Computed properties of Li2Sc2Ti3RuO12 (P1)

Li2Sc2Ti3RuO12 was built from LiScTi2O6 (Pmc21; itself a constructed crystal) by replacing 25% of the Ti by Ru in an ordered pattern.

The geometry is from r2SCAN (VASP, 520 eV cutoff). Single-point runs followed with the hybrid HSE06 (VASP). Values from PBEsol (VASP) follow a separate relaxation.

Computing times, on virtual CPUs of a shared Intel Xeon server
Method | k-points | One run
r2SCAN (VASP) | 4×6×6 | 11 min on 16 CPUs
PBEsol (VASP) | 4×6×6 | 4.4 min on 16 CPUs
HSE06 (VASP) | 2×3×3 | 25 min on 16 CPUs
One run is the wall time to compute the 20-atom cell from scratch, at fixed geometry with those k-points, plus any analysis of its bands, orbitals and charges, which differs between methods.

The spins were started parallel, and another order may lie lower.

Triclinic, P1 (No. 1), with a = 5.086 Å, b = 5.353 Å, c = 7.535 Å, α = 89.8°, β = 90.0°, γ = 89.2°
Li (0.221, 0.031, 0.999), (0.783, 0.516, 0.997)
O (0.148, 0.604, 0.996), (0.851, 0.110, 0.999), (0.382, 0.675, 0.501), (0.623, 0.173, 0.500), (0.419, 0.953, 0.210), (0.586, 0.448, 0.785), (0.418, 0.948, 0.787), (0.581, 0.449, 0.207), (0.050, 0.319, 0.327), (0.946, 0.829, 0.674), (0.057, 0.329, 0.676), (0.943, 0.823, 0.324)
Sc (0.233, 0.053, 0.504), (0.774, 0.543, 0.504)
Ru (0.258, 0.620, 0.249)
Ti (0.733, 0.102, 0.759), (0.259, 0.602, 0.766), (0.736, 0.112, 0.237)

Property | r2SCAN | HSE06 | PBEsol
Band gap (eV) | 0.28 | 1.73 | 0.00
Formation energy (eV/atom) | −3.018 | n/a | −2.820
Spin moment per atom (μB) | 0.10 | 0.10 | 0.10
Volume per atom (Å³) | 10.26 | n/a | 10.12

The r2SCAN gap is so narrow that the bands may be crossed or inverted. PBEsol+DMFT in the program w2dynamics has no result, as its self-consistent loop didn't settle.